Relaxed structures: P4/mmm MnGa(001) on I4/mcm Cr5B3(101)

4 cells of MnGa(001) on 1 of Cr5B3(101), with [010] along [010]; the film is strained by +1.4% and −2.3% in the plane and +0.5% along its normal. The learned potential PET-MAD placed the film on the substrate, for up to three pairs of terminations. DFT then relaxed up to 6 Å on each side of the interface, with the rest of the substrate held and the rest of the film rigid, and the same atoms of each slab alone.

The interface (15 B, 25 Cr, 16 Ga and 16 Mn atoms), relaxed in r2SCAN+rVV10:
72
Lattice="5.4044 0 0 2.7022 5.6114 0 0 0 40.32" pbc="T T F"
Cr 1 1.423 7.456
B 2.708 2.552 7.794
Cr 6.459 3.882 8.05
B 4.8 0.136 8.174
Cr 2.706 0.493 8.638
Cr 3.596 4.319 8.67
Cr 4.504 2.149 8.906
B 0.652 0.722 9.336
Cr 1.739 2.607 9.714
B 5.381 3.925 9.945
Cr 7.188 5.234 10.28
B 3.33 1.406 10.564
Cr 1.779 0.014 10.997
Cr 5.396 1.718 11.148
Cr 3.623 3.427 11.262
B 2.063 2.018 11.71
Cr 6.327 3.845 12.006
B 2.708 5.173 12.313
Cr 3.629 0.893 12.638
B 4.766 2.702 12.942
Cr 0.926 1.302 13.382
Cr 2.702 3.009 13.501
Cr 4.478 4.717 13.634
B 6.038 3.317 14.061
Cr 7.187 5.114 14.375
B 2.709 0.85 14.691
Cr 4.483 2.191 15.011
B 3.342 3.989 15.334
Cr 1.779 2.595 15.722
Cr 5.406 4.299 15.89
Cr 0.926 0.392 15.975
B 7.486 4.603 16.468
Cr 3.642 0.786 16.744
B 5.38 2.158 17.058
Cr 3.632 3.483 17.388
B 4.746 5.28 17.743
Cr 1.839 1.731 18.093
Cr 6.308 3.895 18.096
Cr 5.388 0.107 18.244
B 3.301 0.34 18.875
Mn 4.567 2.14 19.41
Mn 4.458 4.888 19.944
Mn 1.866 2.011 20.293
Mn 7.182 4.766 20.263
Ga 0.432 0.605 21.881
Ga 3.154 0.579 21.946
Ga 3.228 3.406 21.886
Ga 5.797 3.379 21.892
Mn 1.804 1.991 23.677
Mn 7.212 4.809 23.692
Mn 4.509 1.998 23.77
Mn 4.501 4.778 23.763
Ga 0.455 0.586 25.54
Ga 3.157 0.586 25.54
Ga 3.157 3.392 25.54
Ga 5.859 3.392 25.54
Mn 1.806 1.989 27.369
Mn 4.508 1.989 27.369
Mn 4.508 4.795 27.369
Mn 7.21 4.795 27.369
Ga 0.455 0.586 29.199
Ga 3.157 0.586 29.199
Ga 3.157 3.392 29.199
Ga 5.859 3.392 29.199
Mn 1.806 1.989 31.028
Mn 4.508 1.989 31.028
Mn 4.508 4.795 31.028
Mn 7.21 4.795 31.028
Ga 0.455 0.586 32.858
Ga 3.157 0.586 32.858
Ga 3.157 3.392 32.858
Ga 5.859 3.392 32.858

The strained slab of P4/mmm MnGa(001) alone (16 Ga and 16 Mn atoms), relaxed in r2SCAN+rVV10:
32
Lattice="5.4044 0 0 2.7022 5.6114 0 0 0 25.92" pbc="T T F"
Mn 2.013 1.948 6.587
Mn 4.715 1.948 6.587
Mn 4.715 4.754 6.587
Mn 7.417 4.754 6.587
Ga 0.662 0.545 8.404
Ga 3.364 0.545 8.404
Ga 3.364 3.351 8.404
Ga 6.066 3.351 8.404
Mn 2.013 1.948 10.22
Mn 4.715 1.948 10.22
Mn 4.715 4.754 10.22
Mn 7.417 4.754 10.22
Ga 0.662 0.545 12.045
Ga 3.364 0.545 12.045
Ga 3.364 3.351 12.045
Ga 6.066 3.351 12.045
Mn 2.013 1.948 13.875
Mn 4.715 1.948 13.875
Mn 4.715 4.754 13.875
Mn 7.417 4.754 13.875
Ga 0.662 0.545 15.704
Ga 3.364 0.545 15.704
Ga 3.364 3.351 15.704
Ga 6.066 3.351 15.704
Mn 2.013 1.948 17.534
Mn 4.715 1.948 17.534
Mn 4.715 4.754 17.534
Mn 7.417 4.754 17.534
Ga 0.662 0.545 19.363
Ga 3.364 0.545 19.363
Ga 3.364 3.351 19.363
Ga 6.066 3.351 19.363

The interface (15 B, 25 Cr, 16 Ga and 16 Mn atoms), relaxed in r2SCAN+rVV10:
72
Lattice="5.4044 0 0 2.7022 5.6114 0 0 0 38.4" pbc="T T F"
Cr 1.744 2.648 6.571
B 6.05 4.439 6.661
Cr 4.582 2.998 7.272
Cr 2.654 4.586 7.268
Cr 3.656 0.844 7.452
B 4.728 5.104 7.544
Cr 0.922 1.318 8.081
B 2.731 2.587 8.451
Cr 6.327 3.935 8.759
B 4.79 0.117 9.028
Cr 3.66 4.347 9.438
Cr 2.707 0.416 9.551
Cr 4.491 2.138 9.726
B 0.648 0.727 10.135
Cr 1.778 2.539 10.451
B 5.405 3.88 10.771
Cr 7.186 5.211 11.087
B 3.34 1.401 11.388
Cr 1.776 0 11.828
Cr 5.404 1.708 11.947
Cr 3.629 3.415 12.066
B 2.064 2.015 12.506
Cr 6.335 3.828 12.821
B 2.704 5.165 13.15
Cr 3.63 0.889 13.448
B 4.771 2.704 13.75
Cr 0.923 1.308 14.186
Cr 2.708 3.023 14.327
Cr 4.475 4.702 14.456
B 6.047 3.326 14.888
Cr 7.198 5.1 15.209
B 2.674 0.845 15.447
Cr 4.481 2.199 15.795
B 3.36 3.984 16.243
Cr 1.78 2.591 16.538
Cr 0.911 0.389 16.786
Cr 5.421 4.31 16.755
Cr 3.65 0.787 17.358
B 7.519 4.596 17.376
B 5.444 2.171 17.743
Mn 3.678 3.376 18.435
Mn 6.433 3.673 19
Mn 2.055 0.895 19.097
Mn 4.851 0.705 19.295
Ga 3.374 2.235 20.945
Ga 3.429 4.908 20.957
Ga 6.087 2.16 21.093
Ga 6.08 5.073 21.084
Mn 4.76 0.795 22.832
Mn 2.036 3.593 22.835
Mn 4.732 3.604 22.841
Mn 2.054 0.794 22.855
Ga 3.397 2.202 24.661
Ga 6.099 2.202 24.661
Ga 3.397 5.007 24.661
Ga 6.099 5.007 24.661
Mn 2.045 0.799 26.491
Mn 4.747 0.799 26.491
Mn 2.045 3.605 26.491
Mn 4.748 3.605 26.491
Ga 3.397 2.202 28.32
Ga 6.099 2.202 28.32
Ga 3.397 5.007 28.32
Ga 6.099 5.007 28.32
Mn 2.045 0.799 30.149
Mn 4.747 0.799 30.149
Mn 2.045 3.605 30.149
Mn 4.748 3.605 30.149
Ga 3.397 2.202 31.979
Ga 6.099 2.202 31.979
Ga 3.397 5.007 31.979
Ga 6.099 5.007 31.979

The interface (15 B, 25 Cr, 16 Ga and 16 Mn atoms), relaxed in r2SCAN+rVV10:
72
Lattice="5.4044 0 0 2.7022 5.6114 0 0 0 38.4" pbc="T T F"
B 2.807 2.636 6.545
Cr 6.502 3.908 6.708
B 4.785 0.117 6.887
Cr 2.762 0.441 7.357
Cr 3.599 4.357 7.392
Cr 4.438 2.131 7.648
B 0.666 0.782 7.816
Cr 1.755 2.588 8.332
B 5.391 3.92 8.601
Cr 7.186 5.237 8.96
B 3.324 1.398 9.246
Cr 1.754 0.026 9.643
Cr 5.407 1.706 9.793
Cr 3.623 3.433 9.924
B 2.062 2.021 10.363
Cr 6.326 3.844 10.657
B 2.707 5.176 10.976
Cr 3.626 0.896 11.301
B 4.766 2.702 11.599
Cr 0.926 1.302 12.04
Cr 2.702 3.009 12.159
Cr 4.478 4.716 12.277
B 6.035 3.31 12.718
Cr 7.173 5.118 13.023
B 2.701 0.848 13.363
Cr 4.464 2.19 13.666
B 3.318 3.993 13.974
Cr 1.743 2.58 14.406
Cr 5.375 4.333 14.509
Cr 0.912 0.392 14.651
B 7.445 4.631 15.08
Cr 3.577 0.809 15.45
B 5.346 2.098 15.738
Cr 3.562 3.484 16.033
B 4.737 5.275 16.404
Cr 6.26 3.854 16.607
Cr 5.386 0.022 16.912
Cr 1.7 1.639 17.03
B 3.359 0.171 17.582
Cr 4.297 2.179 17.757
Mn 4.482 4.569 18.463
Mn 1.935 3.76 18.78
Mn 5.536 0.962 19.315
Mn 2.771 1.176 19.413
Ga 4.103 2.626 20.898
Ga 4.073 5.233 21.035
Ga 6.745 5.258 21.028
Ga 1.352 2.521 21.058
Mn 2.71 1.094 22.781
Mn 5.399 1.096 22.785
Mn 2.68 3.905 22.843
Mn 5.378 3.889 22.839
Ga 1.335 2.496 24.622
Ga 4.038 2.496 24.622
Ga 4.037 5.302 24.622
Ga 6.74 5.302 24.622
Mn 2.686 1.093 26.452
Mn 5.389 1.093 26.452
Mn 2.686 3.899 26.452
Mn 5.389 3.899 26.452
Ga 1.335 2.496 28.281
Ga 4.038 2.496 28.281
Ga 4.037 5.302 28.281
Ga 6.74 5.302 28.281
Mn 2.686 1.093 30.111
Mn 5.389 1.093 30.111
Mn 2.686 3.899 30.111
Mn 5.389 3.899 30.111
Ga 1.335 2.496 31.94
Ga 4.038 2.496 31.94
Ga 4.037 5.302 31.94
Ga 6.74 5.302 31.94
